Relaxed crystal structures

LiLu2NbO6 (R3), relaxed in HSE06:
{"group": "R3", "cell": {"a": 5.449, "c": 14.995}, "sites": [["Nb", "3a", 0, 0, 0.152], ["Lu", "3a", 0, 0, 0.3547], ["Li", "3a", 0, 0, 0.6004], ["Lu", "3a", 0, 0, 0.8555], ["O", "9b", 0.2813, 0.9965, 0.2461], ["O", "9b", 0.6543, 0.9695, 0.7613]]}

LiLu2NbO6 (Pnnm), relaxed in HSE06:
{"group": "Pnnm", "cell": {"a": 5.375, "b": 5.271, "c": 9.056}, "sites": [["Li", "2a", 0, 0, 0], ["Lu", "4f", 0, 0.5, 0.2028], ["Nb", "2b", 0, 0, 0.5], ["O", "4g", 0.1858, 0.3045, 0], ["O", "8h", 0.1586, 0.2142, 0.3454]]}

LuCd2NbO6 (P21/c), relaxed in HSE06:
{"group": "P2_1/n", "cell": {"a": 5.515, "b": 5.666, "c": 8.027, "beta": 90.39}, "sites": [["Cd", "4e", 0.9928, 0.5436, 0.2494], ["Lu", "2a", 0, 0, 0], ["Nb", "2d", 0, 0, 0.5], ["O", "4e", 0.3301, 0.2047, 0.9352], ["O", "4e", 0.2025, 0.6767, 0.9449], ["O", "4e", 0.111, 0.9434, 0.2646]]}

LuCd2NbO6 (R3), relaxed in HSE06:
{"group": "R3", "cell": {"a": 5.552, "c": 14.799}, "sites": [["Nb", "3a", 0, 0, 0.156], ["Cd", "3a", 0, 0, 0.3693], ["Cd", "3a", 0, 0, 0.6406], ["Lu", "3a", 0, 0, 0.8607], ["O", "9b", 0.2826, 0.002, 0.2471], ["O", "9b", 0.6605, 0.9493, 0.7613]]}

LuCd2NbO6 (R3), relaxed in HSE06:
{"group": "R3", "cell": {"a": 5.559, "c": 14.486}, "sites": [["Nb", "3a", 0, 0, 0.158], ["Cd", "3a", 0, 0, 0.3788], ["Lu", "3a", 0, 0, 0.6568], ["Cd", "3a", 0, 0, 0.8873], ["O", "9b", 0.2641, 0.966, 0.2504], ["O", "9b", 0.656, 0.9394, 0.7577]]}

LuCd2NbO6 (R-3), relaxed in HSE06:
{"group": "R-3", "cell": {"a": 5.54, "c": 29.762}, "sites": [["Nb", "6c", 0, 0, 0.0753], ["Cd", "6c", 0, 0, 0.1818], ["Cd", "6c", 0, 0, 0.3171], ["Lu", "6c", 0, 0, 0.4258], ["O", "18f", 0.7155, 0.9954, 0.1198], ["O", "18f", 0.3388, 0.0472, 0.3773]]}
